Relaxed surfaces of Sr3Au4Ge4 (Immm)

Miller indices refer to the conventional cell with roughly a = 4.5 Å, b = 4.5 Å, c = 25.7 Å. A slab's termination, or an adsorbate's site, needn't be the most stable one. Unless it was free, the lattice is the bulk crystal's, which may come from another functional.

A (114) slab with OH added as an adsorbate (12 Au, 12 Ge, 1 H, 1 O and 9 Sr atoms), relaxed in RPBE with the first 20 atoms held:
35
Lattice="6.5126 0 0 3.2369 14.5594 0 0 0 22.8902" pbc="T T F"
Ge 8.12 7.887 6.228
Ge 3.339 11.939 6.736
Sr 4.891 8.945 7.002
Au 1.566 1.524 7.318
Au 6.581 6.107 7.304
Au 3.204 6.155 7.282
Sr 6.431 13.051 7.426
Au 8.177 10.121 7.565
Sr 4.886 2.917 7.707
Ge 9.619 14.162 7.735
Ge 1.734 4.003 7.98
Ge 4.89 6.24 9.314
Ge 6.469 10.509 9.584
Au 4.875 0.14 9.842
Sr 8.17 7.501 9.886
Au 6.647 4.391 10.133
Sr 3.256 11.646 10.195
Au 3.141 4.342 10.257
Sr 1.618 1.232 10.504
Au 4.913 8.593 10.548
Ge 6.545 12.742 10.83
Ge 4.91 2.507 11.054
Ge 1.62 4.523 12.415
Ge 3.2 9.187 12.437
Au 4.829 13.075 12.83
Sr 5.064 5.989 12.901
Au 1.997 6.989 12.996
Au 6.495 2.457 13.148
Au 3.319 2.539 13.152
Sr 6.438 9.921 13.247
Sr 8.114 14.219 13.411
Ge 3.137 11.278 13.68
Ge 1.679 0.793 14.117
O 5.884 7.792 14.294
H 6.289 7.577 15.15

A (114) slab with OH added as an adsorbate (12 Au, 12 Ge, 1 H, 1 O and 9 Sr atoms), relaxed in RPBE with the first 20 atoms held:
35
Lattice="6.5126 0 0 3.2369 14.5594 0 0 0 22.8902" pbc="T T F"
Ge 8.12 7.887 6.228
Ge 3.339 11.939 6.736
Sr 4.891 8.945 7.002
Au 1.566 1.524 7.318
Au 6.581 6.107 7.304
Au 3.204 6.155 7.282
Sr 6.431 13.051 7.426
Au 8.177 10.121 7.565
Sr 4.886 2.917 7.707
Ge 9.619 14.162 7.735
Ge 1.734 4.003 7.98
Ge 4.89 6.24 9.314
Ge 6.469 10.509 9.584
Au 4.875 0.14 9.842
Sr 8.17 7.501 9.886
Au 6.647 4.391 10.133
Sr 3.256 11.646 10.195
Au 3.141 4.342 10.257
Sr 1.618 1.232 10.504
Au 4.913 8.593 10.548
Ge 6.544 12.783 10.786
Ge 4.892 2.492 11.047
Ge 1.542 4.655 12.427
Ge 3.415 9.105 12.625
Sr 4.921 5.825 12.689
Au 4.789 13.183 12.775
Sr 6.808 10.258 13.001
Au 3.247 2.597 13.107
Au 6.481 2.552 13.129
Au 1.758 7.138 13.066
Sr 8.093 14.232 13.446
Ge 3.652 11.197 13.993
Ge 1.622 0.876 14.143
O 8.055 11.884 14.466
H 8.029 11.778 15.432

A (114) slab (12 Au, 12 Ge and 9 Sr atoms), relaxed in RPBE with the first 20 atoms held:
33
Lattice="6.5126 0 0 3.2369 14.5594 0 0 0 22.8902" pbc="T T F"
Ge 8.12 7.887 6.228
Ge 3.339 11.939 6.736
Sr 4.891 8.945 7.002
Au 1.566 1.524 7.318
Au 6.581 6.107 7.304
Au 3.204 6.155 7.282
Sr 6.431 13.051 7.426
Au 8.177 10.121 7.565
Sr 4.886 2.917 7.707
Ge 9.619 14.162 7.735
Ge 1.734 4.003 7.98
Ge 4.89 6.24 9.314
Ge 6.469 10.509 9.584
Au 4.875 0.14 9.842
Sr 8.17 7.501 9.886
Au 6.647 4.391 10.133
Sr 3.256 11.646 10.195
Au 3.141 4.342 10.257
Sr 1.618 1.232 10.504
Au 4.913 8.593 10.548
Ge 6.559 12.782 10.807
Ge 4.9 2.488 11.061
Ge 1.545 4.717 12.424
Ge 3.391 9.134 12.642
Sr 4.906 5.81 12.683
Au 4.855 13.154 12.827
Sr 6.596 10.235 12.969
Au 3.227 2.613 13.087
Au 6.571 2.571 13.096
Au 1.71 7.205 13.055
Sr 8.137 14.333 13.397
Ge 3.185 11.346 13.668
Ge 1.668 0.838 14.135

A (114) slab with CO added as an adsorbate (12 Au, 1 C, 12 Ge, 1 O and 9 Sr atoms), relaxed in RPBE with the first 20 atoms held:
35
Lattice="6.5126 0 0 3.2369 14.5594 0 0 0 22.8902" pbc="T T F"
Ge 8.12 7.887 6.228
Ge 3.339 11.939 6.736
Sr 4.891 8.945 7.002
Au 1.566 1.524 7.318
Au 6.581 6.107 7.304
Au 3.204 6.155 7.282
Sr 6.431 13.051 7.426
Au 8.177 10.121 7.565
Sr 4.886 2.917 7.707
Ge 9.619 14.162 7.735
Ge 1.734 4.003 7.98
Ge 4.89 6.24 9.314
Ge 6.469 10.509 9.584
Au 4.875 0.14 9.842
Sr 8.17 7.501 9.886
Au 6.647 4.391 10.133
Sr 3.256 11.646 10.195
Au 3.141 4.342 10.257
Sr 1.618 1.232 10.504
Au 4.913 8.593 10.548
Ge 6.566 12.778 10.806
Ge 4.903 2.486 11.069
Ge 1.542 4.733 12.413
Ge 3.398 9.143 12.643
Sr 4.906 5.818 12.727
Au 4.857 13.15 12.82
Au 1.719 7.219 13.048
Sr 6.598 10.238 12.971
Au 3.214 2.612 13.08
Au 6.59 2.578 13.093
Sr 8.137 14.342 13.384
Ge 3.185 11.351 13.671
Ge 1.666 0.827 14.131
C 5.665 5.552 15.51
O 6.068 5.42 16.571

A (114) slab with CO added as an adsorbate (12 Au, 1 C, 12 Ge, 1 O and 9 Sr atoms), relaxed in RPBE with the first 20 atoms held:
35
Lattice="6.5126 0 0 3.2369 14.5594 0 0 0 22.8902" pbc="T T F"
Ge 8.12 7.887 6.228
Ge 3.339 11.939 6.736
Sr 4.891 8.945 7.002
Au 1.566 1.524 7.318
Au 6.581 6.107 7.304
Au 3.204 6.155 7.282
Sr 6.431 13.051 7.426
Au 8.177 10.121 7.565
Sr 4.886 2.917 7.707
Ge 9.619 14.162 7.735
Ge 1.734 4.003 7.98
Ge 4.89 6.24 9.314
Ge 6.469 10.509 9.584
Au 4.875 0.14 9.842
Sr 8.17 7.501 9.886
Au 6.647 4.391 10.133
Sr 3.256 11.646 10.195
Au 3.141 4.342 10.257
Sr 1.618 1.232 10.504
Au 4.913 8.593 10.548
Ge 6.561 12.8 10.791
Ge 4.907 2.502 11.025
Ge 1.55 4.65 12.411
Ge 3.22 9.112 12.473
Sr 4.904 5.806 12.715
Au 4.914 13.285 12.82
Sr 6.682 10.253 12.989
Au 3.286 2.638 13.115
Au 6.505 2.576 13.132
Au 1.636 7.114 13.051
Sr 8.111 14.387 13.406
Ge 3.188 11.532 13.729
Ge 1.667 0.938 14.211
C 4.163 9.864 14.165
O 5.113 9.464 14.865

A (114) slab with CO added as an adsorbate (12 Au, 1 C, 12 Ge, 1 O and 9 Sr atoms), relaxed in RPBE with the first 20 atoms held:
35
Lattice="6.5126 0 0 3.2369 14.5594 0 0 0 22.8902" pbc="T T F"
Ge 8.12 7.887 6.228
Ge 3.339 11.939 6.736
Sr 4.891 8.945 7.002
Au 1.566 1.524 7.318
Au 6.581 6.107 7.304
Au 3.204 6.155 7.282
Sr 6.431 13.051 7.426
Au 8.177 10.121 7.565
Sr 4.886 2.917 7.707
Ge 9.619 14.162 7.735
Ge 1.734 4.003 7.98
Ge 4.89 6.24 9.314
Ge 6.469 10.509 9.584
Au 4.875 0.14 9.842
Sr 8.17 7.501 9.886
Au 6.647 4.391 10.133
Sr 3.256 11.646 10.195
Au 3.141 4.342 10.257
Sr 1.618 1.232 10.504
Au 4.913 8.593 10.548
Ge 6.607 12.765 10.841
Ge 4.901 2.499 11.036
Ge 1.537 4.668 12.413
Ge 3.293 9.044 12.514
Sr 4.914 5.815 12.709
Au 4.907 13.279 12.804
Sr 6.597 10.128 12.985
Au 3.251 2.637 13.102
Au 6.51 2.582 13.13
Au 1.691 7.117 13.113
Sr 8.108 14.403 13.416
Ge 3.155 11.426 13.693
Ge 1.654 0.921 14.204
C 4.428 10.69 14.889
O 5.315 10.259 15.561
